Relaxed structures from a DFT study of these cases:
- the reaction [C2H5S]* + MoO2Cl2 → Cl* + [C2H5S]MoO2Cl at a full inhibitor layer of ethanethiol (bound by EtSH + OH* → C2H5S* + H2O; 4.5 per nm²), less one molecule per cell, on amorphous Al2O3 with 7.2 OH per nm²
- MoO2Cl2 adsorbed on a full inhibitor layer of ethanethiol (bound by EtSH + OH* → C2H5S* + H2O; 4.5 per nm²), less one molecule per cell, on amorphous Al2O3 with 7.2 OH per nm²
- the reaction O-H* + MoO2Cl2 → O-MoO2Cl* + HCl at a full inhibitor layer of ethanethiol (bound by EtSH + OH* → C2H5S* + H2O; 4.5 per nm²), less one molecule per cell, on amorphous Al2O3 with 7.2 OH per nm²
- the reaction O-H* + MoO2Cl2 → O-MoO2Cl* + HCl at a full inhibitor layer of ethanethiol (bound by EtSH + OH* → C2H5S* + H2O; 4.5 per nm²) on amorphous Al2O3 with 7.2 OH per nm²
- the reaction [C2H5S]* + MoO2Cl2 → Cl* + [C2H5S]MoO2Cl at a full inhibitor layer of ethanethiol (bound by EtSH + OH* → C2H5S* + H2O; 4.5 per nm²) on amorphous Al2O3 with 7.2 OH per nm²
- MoO2Cl2 adsorbed on a full inhibitor layer of ethanethiol (bound by EtSH + OH* → C2H5S* + H2O; 4.5 per nm²) on amorphous Al2O3 with 7.2 OH per nm²

They can include metastable forms and reference structures, such as a clean host or a free molecule. Learned potentials proposed many of the starting structures, and made any amorphous part.

A slab (Al36C10Cl2H34MoO58S5), relaxed in r2SCAN+rVV10 with the first 52 atoms held:
146
Lattice="10.3634 0 0 -0.0736 10.699 0 0 0 27.5" pbc="T T F"
H 0.559 4.656 6
H 9.607 0.713 6.199
H 5.632 10.403 6.731
O 0.467 5.129 6.829
O 9.748 10.666 6.761
H 9.216 6.821 7.071
O 5.081 10.394 7.52
H 5.85 3.325 7.611
H 1.074 0.032 7.696
O 8.667 6.339 7.703
O 9.895 2.857 7.856
O 7.309 9.059 7.923
O 7.394 1.112 8.008
O 5.21 2.731 8.013
O 2.407 3.369 8.13
Al 9.449 4.684 8.081
Al 1.776 5.05 8.104
O 2.843 6.349 8.106
Al 8.641 10.293 8.097
O 1.708 0.529 8.281
Al 1.059 2.227 8.485
Al 5.694 1.061 8.626
O 7.882 4.029 8.639
O 9.609 8.793 8.656
Al 8.473 2.212 8.85
Al 5.698 9.097 8.78
Al 8.071 7.672 8.858
O 3.776 9.044 9.201
Al 3.864 3.176 9.336
O 0.419 4.942 9.326
O 9.387 0.712 9.424
Al 3.141 7.388 9.432
O 4.031 1.361 9.509
O 6.329 7.542 9.528
Al 2.936 10.63 9.5
O 5.972 10.427 9.972
Al 6.879 4.149 10.114
O 0.801 2.328 10.245
O 5.134 4.168 10.174
Al 10.305 8.272 10.16
O 1.593 7.613 10.329
O 9.011 7.104 10.36
O 7.605 2.534 10.503
O 2.728 4.054 10.619
Al 0.226 0.58 10.739
O 4.096 6.629 10.674
Al 0.954 4.024 10.781
O 1.936 10.629 10.955
O 7.274 5.504 11.122
Al 5.875 6.843 11.183
O 9.971 9.604 11.252
Al 4.009 4.947 11.604
Al 8.882 5.922 11.695
Al 5.891 10.102 11.655
O 10.034 4.522 11.913
Al 8.042 1.841 12.079
Al 1.988 7.258 12.055
O 6.401 8.443 12.215
O 9.736 1.273 12.271
O 6.852 0.629 12.543
O 2.49 5.663 12.549
O 5.237 5.979 12.621
O 4.423 10.499 12.618
O 4.548 3.563 12.703
O 0.325 7.446 12.688
Al 2.557 10.424 12.692
Al 10.088 9.108 12.9
O 2.754 8.554 13.009
O 7.724 3.187 13.147
O 2.339 1.379 13.369
O 8.598 5.935 13.461
O 0.84 10.201 13.633
Al 6.065 3.391 13.7
Al 0.313 1.182 13.836
Al 3.548 2.567 13.781
Al 9.525 4.323 13.759
Al 7.11 8.434 13.928
Al 5.573 0.341 14.014
O 8.855 8.542 13.968
O 0.304 2.919 14.317
Al 2.23 5.334 14.275
Al 5.191 6.117 14.328
O 5.155 1.974 14.419
Al 9.837 6.948 14.427
H 1.302 3.262 14.522
O 0.515 5.484 14.472
O 2.615 3.717 14.668
O 6.794 10.01 14.698
Al 2.935 8.214 14.76
O 6.047 4.68 14.894
O 3.519 6.516 14.861
O 6.44 7.166 14.927
O 9.312 1.093 15.229
O 8.695 4.115 15.361
Al 7.552 5.487 15.593
S 4.123 9.849 15.723
Al 7.994 0.07 15.886
S 1.024 8.146 15.926
O 8.854 6.683 15.956
Al 9.601 2.763 16.092
H 1.866 10.693 16.074
H 3.198 1.196 16.415
H 8.666 7.494 16.485
C 2.896 0.162 16.563
O 6.737 1.104 16.648
H 1.28 5.87 16.762
C 1.464 6.855 17.193
S 1.119 2.966 17.282
H 4.697 5.571 17.341
Cl 4.555 3.046 17.379
H 2.536 6.966 17.372
S 8.623 9.414 17.501
O 8.509 2.739 17.554
Mo 6.761 2.49 17.832
S 6.985 5.052 17.876
H 5.635 6.985 17.852
H 6.277 9.023 18.01
C 2.774 10.511 18.031
C 5.404 5.943 18.085
H 2.548 9.453 18.178
H 9.988 6.801 18.327
H 3.796 0.033 18.522
H 2.063 0.4 18.51
C 0.683 7.005 18.481
C 7.139 9.355 18.593
H 0.783 8.002 18.912
H 6.936 10.366 18.937
C 0.596 2.852 19.042
H 0.17 1.863 19.222
H 10.173 3.585 19.216
H 1.066 6.273 19.196
O 6.63 1.978 19.444
C 4.851 5.795 19.49
H 7.625 7.425 19.464
H 3.936 6.384 19.594
H 4.611 4.754 19.703
H 2.581 2.377 19.789
H 2.212 4.098 19.755
C 7.415 8.45 19.777
C 1.788 3.11 19.945
H 5.567 6.146 20.233
H 8.275 8.811 20.344
H 6.55 8.445 20.444
H 5.588 1.026 20.573
H 1.484 3.062 20.993
Cl 4.819 0.258 21.288

A slab (Al36C10ClH33MoO58S5), relaxed in r2SCAN+rVV10 with the first 52 atoms held:
144
Lattice="10.3634 0 0 -0.0736 10.699 0 0 0 27.5" pbc="T T F"
H 0.559 4.656 6
H 9.607 0.713 6.199
H 5.632 10.403 6.731
O 0.467 5.129 6.829
O 9.748 10.666 6.761
H 9.216 6.821 7.071
O 5.081 10.394 7.52
H 5.85 3.325 7.611
H 1.074 0.032 7.696
O 8.667 6.339 7.703
O 9.895 2.857 7.856
O 7.309 9.059 7.923
O 7.394 1.112 8.008
O 5.21 2.731 8.013
O 2.407 3.369 8.13
Al 9.449 4.684 8.081
Al 1.776 5.05 8.104
O 2.843 6.349 8.106
Al 8.641 10.293 8.097
O 1.708 0.529 8.281
Al 1.059 2.227 8.485
Al 5.694 1.061 8.626
O 7.882 4.029 8.639
O 9.609 8.793 8.656
Al 8.473 2.212 8.85
Al 5.698 9.097 8.78
Al 8.071 7.672 8.858
O 3.776 9.044 9.201
Al 3.864 3.176 9.336
O 0.419 4.942 9.326
O 9.387 0.712 9.424
Al 3.141 7.388 9.432
O 4.031 1.361 9.509
O 6.329 7.542 9.528
Al 2.936 10.63 9.5
O 5.972 10.427 9.972
Al 6.879 4.149 10.114
O 0.801 2.328 10.245
O 5.134 4.168 10.174
Al 10.305 8.272 10.16
O 1.593 7.613 10.329
O 9.011 7.104 10.36
O 7.605 2.534 10.503
O 2.728 4.054 10.619
Al 0.226 0.58 10.739
O 4.096 6.629 10.674
Al 0.954 4.024 10.781
O 1.936 10.629 10.955
O 7.274 5.504 11.122
Al 5.875 6.843 11.183
O 9.971 9.604 11.252
Al 4.009 4.947 11.604
Al 8.882 5.921 11.693
Al 5.891 10.102 11.656
O 10.034 4.522 11.912
Al 8.042 1.842 12.079
Al 1.989 7.258 12.055
O 6.401 8.442 12.214
O 9.735 1.273 12.27
O 6.852 0.63 12.542
O 2.49 5.663 12.549
O 5.237 5.98 12.622
O 4.424 10.497 12.62
O 4.548 3.564 12.702
O 0.327 7.447 12.689
Al 2.557 10.425 12.692
Al 10.089 9.108 12.9
O 2.755 8.554 13.01
O 7.725 3.187 13.148
O 2.339 1.379 13.371
O 8.598 5.936 13.458
O 0.84 10.202 13.635
Al 6.065 3.391 13.702
Al 0.311 1.182 13.836
Al 3.548 2.568 13.781
Al 9.522 4.323 13.76
Al 7.11 8.43 13.926
Al 5.576 0.342 14.015
O 8.855 8.541 13.967
O 0.3 2.919 14.315
Al 2.228 5.333 14.275
Al 5.191 6.117 14.329
O 5.154 1.974 14.417
Al 9.835 6.948 14.425
H 1.295 3.262 14.52
O 0.514 5.485 14.473
O 2.614 3.717 14.667
O 6.795 10.006 14.693
Al 2.934 8.214 14.76
O 6.047 4.68 14.895
O 3.518 6.517 14.862
O 6.438 7.166 14.929
O 9.311 1.092 15.229
O 8.693 4.117 15.362
Al 7.549 5.485 15.603
S 4.127 9.845 15.728
Al 7.99 0.071 15.883
S 1.023 8.15 15.928
O 8.854 6.683 15.955
Al 9.59 2.762 16.096
H 1.876 10.688 16.109
H 3.212 1.197 16.416
H 8.665 7.496 16.483
C 2.915 0.164 16.578
O 6.728 1.096 16.635
H 1.27 5.873 16.763
C 1.461 6.858 17.193
S 1.116 2.972 17.278
H 4.7 5.578 17.337
Cl 4.544 3.061 17.368
H 2.533 6.962 17.37
S 8.619 9.417 17.502
O 8.505 2.73 17.556
Mo 6.748 2.484 17.825
S 6.985 5.057 17.883
H 5.633 6.992 17.854
H 6.273 9.009 17.981
C 5.404 5.949 18.084
C 2.812 10.53 18.052
H 2.587 9.474 18.214
H 9.987 6.814 18.331
H 3.842 0.063 18.524
H 2.105 0.426 18.53
C 0.682 7.014 18.483
C 7.121 9.356 18.573
H 0.786 8.012 18.909
H 6.903 10.368 18.907
C 0.588 2.878 19.036
H 0.173 1.887 19.231
H 10.155 3.603 19.197
H 1.063 6.283 19.2
O 6.611 1.958 19.416
C 4.843 5.796 19.485
H 7.615 7.436 19.465
H 3.925 6.381 19.586
H 2.182 4.158 19.737
H 4.606 4.752 19.693
H 2.581 2.448 19.785
C 7.389 8.46 19.768
C 1.774 3.165 19.938
H 5.554 6.144 20.234
H 8.236 8.835 20.345
H 6.514 8.443 20.422
H 1.469 3.124 20.987

A slab (Al36C10H34O56S5), relaxed in r2SCAN+rVV10 with the first 52 atoms held:
141
Lattice="10.3634 0 0 -0.0736 10.699 0 0 0 27.5" pbc="T T F"
H 0.559 4.656 6
H 9.607 0.713 6.199
H 5.632 10.403 6.731
O 0.467 5.129 6.829
O 9.748 10.666 6.761
H 9.216 6.821 7.071
O 5.081 10.394 7.52
H 5.85 3.325 7.611
H 1.074 0.032 7.696
O 8.667 6.339 7.703
O 9.895 2.857 7.856
O 7.309 9.059 7.923
O 7.394 1.112 8.008
O 5.21 2.731 8.013
O 2.407 3.369 8.13
Al 9.449 4.684 8.081
Al 1.776 5.05 8.104
O 2.843 6.349 8.106
Al 8.641 10.293 8.097
O 1.708 0.529 8.281
Al 1.059 2.227 8.485
Al 5.694 1.061 8.626
O 7.882 4.029 8.639
O 9.609 8.793 8.656
Al 8.473 2.212 8.85
Al 5.698 9.097 8.78
Al 8.071 7.672 8.858
O 3.776 9.044 9.201
Al 3.864 3.176 9.336
O 0.419 4.942 9.326
O 9.387 0.712 9.424
Al 3.141 7.388 9.432
O 4.031 1.361 9.509
O 6.329 7.542 9.528
Al 2.936 10.63 9.5
O 5.972 10.427 9.972
Al 6.879 4.149 10.114
O 0.801 2.328 10.245
O 5.134 4.168 10.174
Al 10.305 8.272 10.16
O 1.593 7.613 10.329
O 9.011 7.104 10.36
O 7.605 2.534 10.503
O 2.728 4.054 10.619
Al 0.226 0.58 10.739
O 4.096 6.629 10.674
Al 0.954 4.024 10.781
O 1.936 10.629 10.955
O 7.274 5.504 11.122
Al 5.875 6.843 11.183
O 9.971 9.604 11.252
Al 4.009 4.947 11.604
Al 5.882 10.135 11.65
Al 8.895 5.912 11.683
O 10.031 4.496 11.915
Al 8.059 1.865 12.081
Al 1.97 7.244 12.066
O 6.41 8.498 12.171
O 9.751 1.282 12.256
O 6.843 0.673 12.535
O 2.457 5.638 12.564
O 5.24 5.97 12.634
O 4.434 10.549 12.641
O 4.545 3.578 12.735
O 0.301 7.425 12.693
Al 2.58 10.396 12.682
Al 10.068 9.077 12.902
O 2.797 8.521 13.001
O 7.727 3.201 13.175
O 2.352 1.388 13.372
O 8.576 5.904 13.419
O 0.907 10.148 13.54
Al 6.069 3.505 13.737
Al 0.438 1.145 13.755
Al 3.54 2.606 13.824
Al 9.454 4.303 13.776
Al 7.015 8.566 13.918
Al 5.606 0.448 14.001
O 8.785 8.543 13.969
O 0.258 2.877 14.313
Al 2.159 5.324 14.296
Al 5.153 6.236 14.343
O 5.178 2.061 14.508
O 0.436 5.471 14.544
Al 9.678 6.899 14.461
H 1.192 3.239 14.591
O 2.598 3.723 14.747
Al 2.909 8.221 14.769
O 6.83 10.184 14.753
O 6.071 4.822 14.942
O 3.423 6.508 14.894
O 5.972 7.621 14.869
O 9.596 0.81 15.109
O 8.68 3.956 15.419
S 4.029 9.953 15.701
Al 8.138 10.679 15.843
H 2.525 1.098 15.856
O 8.538 6.566 15.929
S 0.897 8.207 15.875
Al 9.416 2.448 15.963
Al 7.508 5.09 16.026
H 8.388 7.358 16.507
C 2.943 0.388 16.569
O 7.856 1.596 16.574
H 1.595 6.108 16.91
H 2.047 10.48 16.946
H 4.57 4.2 17.054
H 7.23 2.05 17.154
H 4.553 1.644 17.285
C 1.181 7.047 17.28
H 6.056 8.807 17.314
S 8.431 9.212 17.497
S 0.435 2.888 17.639
H 4.792 5.865 17.598
C 3.682 1.111 17.677
H 0.184 6.83 17.665
C 4.95 4.817 17.869
S 6.767 4.522 18.048
H 3.063 7.896 17.96
H 3.01 1.85 18.118
C 6.693 9.179 18.117
C 2.062 7.674 18.342
H 6.389 10.205 18.346
H 4.016 0.417 18.45
H 0.567 0.628 18.516
H 1.623 8.6 18.717
H 9.408 1.39 18.948
C 0.119 1.559 18.87
H 3.159 4.58 19.04
H 6.896 7.273 19.12
C 4.242 4.494 19.17
H 2.168 6.983 19.182
C 6.596 8.298 19.348
H 4.461 3.473 19.486
H 5.563 8.276 19.707
H 4.557 5.167 19.97
H 1.771 2.152 20.137
C 0.698 1.964 20.213
H 7.23 8.671 20.153
H 0.224 2.877 20.576
H 0.543 1.175 20.952

A slab (Al36C10Cl2H34MoO58S5), relaxed in r2SCAN+rVV10 with the first 52 atoms held:
146
Lattice="10.3634 0 0 -0.0736 10.699 0 0 0 27.5" pbc="T T F"
H 0.559 4.656 6
H 9.607 0.713 6.199
H 5.632 10.403 6.731
O 0.467 5.129 6.829
O 9.748 10.666 6.761
H 9.216 6.821 7.071
O 5.081 10.394 7.52
H 5.85 3.325 7.611
H 1.074 0.032 7.696
O 8.667 6.339 7.703
O 9.895 2.857 7.856
O 7.309 9.059 7.923
O 7.394 1.112 8.008
O 5.21 2.731 8.013
O 2.407 3.369 8.13
Al 9.449 4.684 8.081
Al 1.776 5.05 8.104
O 2.843 6.349 8.106
Al 8.641 10.293 8.097
O 1.708 0.529 8.281
Al 1.059 2.227 8.485
Al 5.694 1.061 8.626
O 7.882 4.029 8.639
O 9.609 8.793 8.656
Al 8.473 2.212 8.85
Al 5.698 9.097 8.78
Al 8.071 7.672 8.858
O 3.776 9.044 9.201
Al 3.864 3.176 9.336
O 0.419 4.942 9.326
O 9.387 0.712 9.424
Al 3.141 7.388 9.432
O 4.031 1.361 9.509
O 6.329 7.542 9.528
Al 2.936 10.63 9.5
O 5.972 10.427 9.972
Al 6.879 4.149 10.114
O 0.801 2.328 10.245
O 5.134 4.168 10.174
Al 10.305 8.272 10.16
O 1.593 7.613 10.329
O 9.011 7.104 10.36
O 7.605 2.534 10.503
O 2.728 4.054 10.619
Al 0.226 0.58 10.739
O 4.096 6.629 10.674
Al 0.954 4.024 10.781
O 1.936 10.629 10.955
O 7.274 5.504 11.122
Al 5.875 6.843 11.183
O 9.971 9.604 11.252
Al 4.009 4.947 11.604
Al 8.888 5.91 11.683
Al 5.895 10.121 11.656
O 10.039 4.518 11.926
Al 8.061 1.856 12.084
Al 2.001 7.256 12.063
O 9.764 1.301 12.235
O 6.387 8.462 12.204
O 6.864 0.641 12.556
O 2.481 5.65 12.571
O 5.23 5.985 12.628
O 4.432 10.54 12.62
O 4.545 3.572 12.734
O 0.34 7.46 12.711
Al 2.58 10.427 12.678
Al 10.098 9.122 12.899
O 2.809 8.544 12.996
O 7.722 3.182 13.179
O 2.332 1.424 13.351
O 8.599 5.953 13.437
O 0.922 10.187 13.551
Al 0.418 1.185 13.752
Al 3.531 2.612 13.827
Al 6.063 3.416 13.755
Al 9.488 4.357 13.809
Al 7.077 8.455 13.914
O 8.827 8.586 13.948
Al 5.581 0.389 14.007
Al 2.204 5.335 14.305
Al 5.149 6.146 14.34
O 0.228 2.914 14.358
Al 9.806 6.965 14.415
O 5.142 2.001 14.485
O 0.488 5.496 14.522
H 1.155 3.271 14.646
O 6.753 10.03 14.732
O 2.609 3.734 14.766
Al 2.902 8.256 14.762
O 5.994 4.711 14.939
O 3.471 6.556 14.884
O 6.386 7.215 14.906
O 9.47 0.863 14.977
O 8.593 4.112 15.408
Al 7.47 5.501 15.696
S 4.04 9.957 15.713
Al 8.083 10.676 15.748
Al 9.205 2.508 15.892
O 8.804 6.698 15.921
S 0.936 8.277 15.852
H 2.866 1.296 16.05
O 7.63 1.612 16.316
H 8.611 7.494 16.473
C 2.928 0.361 16.609
H 1.873 10.589 16.595
H 7.006 1.924 17.006
H 1.794 6.301 16.996
C 1.2 7.165 17.297
S 8.507 9.363 17.489
S 0.229 2.603 17.625
H 0.204 6.81 17.559
H 6.19 8.678 17.623
Cl 6.774 5.642 17.808
C 3.429 0.619 18.012
H 4.421 1.069 17.998
H 2.877 8.218 18.177
C 6.811 9.343 18.225
H 6.393 10.351 18.165
O 6.196 2.619 18.269
C 1.852 7.934 18.427
H 2.741 1.313 18.499
H 3.4 10.402 18.601
H 8.721 1.461 18.676
S 3.794 4.971 18.707
H 1.282 8.834 18.661
C 9.568 2.036 19.05
H 1.494 4.926 19.216
H 1.89 7.314 19.325
H 0.364 0.276 19.501
Mo 5.524 3.638 19.468
H 9.18 2.925 19.551
H 2.269 3.442 19.738
H 7.303 7.877 19.732
C 6.879 8.88 19.667
C 2.354 4.527 19.758
C 0.02 1.182 20.002
H 5.873 8.851 20.095
H 7.49 9.556 20.268
H 0.893 1.718 20.38
O 4.597 2.638 20.45
H 9.773 0.888 20.86
Cl 7.012 4.532 20.945
C 2.447 5.064 21.171
H 2.591 6.146 21.184
H 3.273 4.603 21.712
H 1.522 4.838 21.707

A slab (Al36C8ClH29O56S4), relaxed in r2SCAN+rVV10 with the first 52 atoms held:
134
Lattice="10.3634 0 0 -0.0736 10.699 0 0 0 27.5" pbc="T T F"
H 0.559 4.656 6
H 9.607 0.713 6.199
H 5.632 10.403 6.731
O 0.467 5.129 6.829
O 9.748 10.666 6.761
H 9.216 6.821 7.071
O 5.081 10.394 7.52
H 5.85 3.325 7.611
H 1.074 0.032 7.696
O 8.667 6.339 7.703
O 9.895 2.857 7.856
O 7.309 9.059 7.923
O 7.394 1.112 8.008
O 5.21 2.731 8.013
O 2.407 3.369 8.13
Al 9.449 4.684 8.081
Al 1.776 5.05 8.104
O 2.843 6.349 8.106
Al 8.641 10.293 8.097
O 1.708 0.529 8.281
Al 1.059 2.227 8.485
Al 5.694 1.061 8.626
O 7.882 4.029 8.639
O 9.609 8.793 8.656
Al 8.473 2.212 8.85
Al 5.698 9.097 8.78
Al 8.071 7.672 8.858
O 3.776 9.044 9.201
Al 3.864 3.176 9.336
O 0.419 4.942 9.326
O 9.387 0.712 9.424
Al 3.141 7.388 9.432
O 4.031 1.361 9.509
O 6.329 7.542 9.528
Al 2.936 10.63 9.5
O 5.972 10.427 9.972
Al 6.879 4.149 10.114
O 0.801 2.328 10.245
O 5.134 4.168 10.174
Al 10.305 8.272 10.16
O 1.593 7.613 10.329
O 9.011 7.104 10.36
O 7.605 2.534 10.503
O 2.728 4.054 10.619
Al 0.226 0.58 10.739
O 4.096 6.629 10.674
Al 0.954 4.024 10.781
O 1.936 10.629 10.955
O 7.274 5.504 11.122
Al 5.875 6.843 11.183
O 9.971 9.604 11.252
Al 4.009 4.947 11.604
Al 8.894 5.911 11.683
Al 5.881 10.136 11.65
O 10.03 4.496 11.916
Al 8.056 1.864 12.082
Al 1.971 7.246 12.067
O 9.753 1.29 12.249
O 6.403 8.494 12.168
O 6.841 0.671 12.536
O 2.454 5.638 12.561
O 5.238 5.97 12.634
O 4.431 10.546 12.638
O 4.54 3.582 12.745
O 0.302 7.431 12.695
Al 2.578 10.398 12.685
Al 10.07 9.087 12.901
O 2.796 8.522 13.004
O 7.723 3.202 13.175
O 2.348 1.393 13.369
O 8.575 5.908 13.421
O 0.906 10.156 13.541
Al 0.433 1.153 13.749
Al 6.067 3.494 13.746
Al 3.536 2.605 13.831
Al 9.454 4.307 13.781
Al 7.016 8.552 13.909
Al 5.595 0.436 14.006
O 8.786 8.551 13.962
O 0.253 2.879 14.335
Al 2.16 5.324 14.294
Al 5.15 6.224 14.347
Al 9.696 6.912 14.443
O 5.172 2.053 14.507
O 0.436 5.471 14.531
H 1.199 3.246 14.598
O 2.581 3.718 14.747
O 6.819 10.163 14.743
Al 2.909 8.219 14.774
O 3.424 6.504 14.888
O 6.003 7.589 14.87
O 6.07 4.811 14.954
O 9.551 0.821 15.057
O 8.658 3.962 15.421
S 4.043 9.943 15.701
Al 8.137 10.661 15.815
H 2.54 1.086 15.91
Al 9.399 2.447 15.947
O 8.567 6.598 15.913
S 0.904 8.2 15.879
Al 7.521 5.147 15.986
O 7.82 1.586 16.536
H 8.433 7.382 16.505
C 2.978 0.372 16.608
H 1.305 5.998 16.844
H 2.089 10.465 17.001
H 7.225 1.902 17.219
H 4.583 1.654 17.28
C 1.157 6.996 17.256
H 6.124 8.665 17.401
S 8.471 9.239 17.495
S 0.459 2.726 17.618
C 3.751 1.083 17.7
H 3.253 7.401 17.681
H 0.198 6.986 17.776
Cl 6.869 4.825 17.995
C 6.738 9.19 18.134
H 3.084 1.782 18.204
C 2.283 7.402 18.183
H 6.364 10.214 18.211
H 4.142 0.371 18.429
H 2.112 8.394 18.603
H 9.357 1.147 18.746
H 2.338 6.685 19.004
C 9.903 2.037 19.06
H 9.186 2.789 19.393
H 7.092 7.487 19.412
C 6.705 8.504 19.486
H 1.2 0.904 19.845
H 5.676 8.448 19.849
C 0.51 1.683 20.172
H 7.301 9.049 20.219
H 1.098 2.552 20.474
H 10.332 1.316 21.047

A molecule (C2ClH5MoO2S), relaxed in r2SCAN+rVV10:
12
C2ClH5MoO2S
C 0.434 0.371 2.115
C -0.152 -0.022 0.772
S 1.082 0.323 -0.557
H 0.674 1.433 2.147
H -0.295 0.162 2.901
H 1.34 -0.195 2.329
H -0.387 -1.086 0.722
H -1.057 0.545 0.555
Mo -0.113 -0.348 -2.396
O -0.93 -1.757 -1.954
O 1.003 -0.675 -3.613
Cl -1.599 1.247 -3.021

A slab (Al36C8Cl2H30MoO59S4), relaxed in r2SCAN+rVV10 with the first 52 atoms held:
140
Lattice="10.3634 0 0 -0.0736 10.699 0 0 0 27.5" pbc="T T F"
H 0.559 4.656 6
H 9.607 0.713 6.199
H 5.632 10.403 6.731
O 0.467 5.129 6.829
O 9.748 10.666 6.761
H 9.216 6.821 7.071
O 5.081 10.394 7.52
H 5.85 3.325 7.611
H 1.074 0.032 7.696
O 8.667 6.339 7.703
O 9.895 2.857 7.856
O 7.309 9.059 7.923
O 7.394 1.112 8.008
O 5.21 2.731 8.013
O 2.407 3.369 8.13
Al 9.449 4.684 8.081
Al 1.776 5.05 8.104
O 2.843 6.349 8.106
Al 8.641 10.293 8.097
O 1.708 0.529 8.281
Al 1.059 2.227 8.485
Al 5.694 1.061 8.626
O 7.882 4.029 8.639
O 9.609 8.793 8.656
Al 8.473 2.212 8.85
Al 5.698 9.097 8.78
Al 8.071 7.672 8.858
O 3.776 9.044 9.201
Al 3.864 3.176 9.336
O 0.419 4.942 9.326
O 9.387 0.712 9.424
Al 3.141 7.388 9.432
O 4.031 1.361 9.509
O 6.329 7.542 9.528
Al 2.936 10.63 9.5
O 5.972 10.427 9.972
Al 6.879 4.149 10.114
O 0.801 2.328 10.245
O 5.134 4.168 10.174
Al 10.305 8.272 10.16
O 1.593 7.613 10.329
O 9.011 7.104 10.36
O 7.605 2.534 10.503
O 2.728 4.054 10.619
Al 0.226 0.58 10.739
O 4.096 6.629 10.674
Al 0.954 4.024 10.781
O 1.936 10.629 10.955
O 7.274 5.504 11.122
Al 5.875 6.843 11.183
O 9.971 9.604 11.252
Al 4.009 4.947 11.604
Al 8.896 5.911 11.682
Al 5.881 10.138 11.651
O 10.031 4.494 11.92
Al 8.055 1.865 12.083
Al 1.977 7.245 12.067
O 9.751 1.291 12.243
O 6.407 8.497 12.164
O 6.84 0.674 12.539
O 2.453 5.634 12.564
O 5.239 5.969 12.634
O 4.432 10.548 12.639
O 0.308 7.426 12.697
Al 2.583 10.396 12.679
O 4.53 3.588 12.755
Al 10.073 9.08 12.899
O 2.805 8.52 13.001
O 7.729 3.192 13.198
O 2.34 1.398 13.361
O 8.581 5.912 13.419
O 0.912 10.153 13.528
Al 0.435 1.146 13.73
Al 3.53 2.604 13.835
Al 6.062 3.491 13.755
Al 9.447 4.318 13.787
Al 7.018 8.555 13.906
Al 5.596 0.433 14.015
O 8.789 8.551 13.961
O 0.232 2.869 14.334
Al 2.161 5.325 14.296
Al 5.156 6.222 14.349
O 5.163 2.05 14.503
O 0.438 5.465 14.55
Al 9.7 6.912 14.452
H 1.184 3.24 14.589
O 6.83 10.166 14.745
O 2.554 3.706 14.763
Al 2.926 8.219 14.771
O 3.426 6.499 14.889
O 5.991 7.6 14.857
O 9.554 0.796 15.04
O 6.067 4.806 14.954
O 8.67 3.982 15.453
S 4.045 9.955 15.702
H 2.483 1.044 15.846
Al 8.151 10.626 15.833
Al 9.333 2.415 15.874
O 8.584 6.595 15.914
S 0.914 8.234 15.854
Al 7.496 5.158 16.029
O 7.826 1.561 16.546
H 8.43 7.394 16.482
C 2.973 0.4 16.579
H 1.652 6.182 16.94
H 4.58 1.759 17.113
H 0.801 3.279 17.117
H 2.13 10.492 17.051
O 0.129 2.592 17.222
C 1.203 7.112 17.29
H 7.548 1.749 17.453
S 8.485 9.211 17.507
C 3.766 1.208 17.589
H 6.109 9.772 17.585
H 0.206 6.881 17.664
H 3.053 8.019 17.975
H 6.415 8.107 18.027
H 3.114 1.936 18.075
S 6.707 4.951 18.069
C 6.761 9.132 18.181
H 4.183 0.56 18.362
C 2.054 7.781 18.351
H 9.069 4.973 18.636
H 1.584 8.7 18.705
H 8.326 6.546 18.913
O 0.772 0.584 19
C 8.184 5.47 19.041
O 8.744 1.948 19.099
H 2.171 7.102 19.198
Mo 0.056 2.065 19.345
Cl 1.435 3.996 19.29
C 6.734 9.521 19.645
H 7.063 10.551 19.789
H 5.718 9.421 20.038
H 7.388 8.876 20.234
C 8 5.123 20.506
H 7.84 4.052 20.637
H 7.137 5.645 20.922
H 8.886 5.412 21.076
Cl 0.134 2.112 21.62
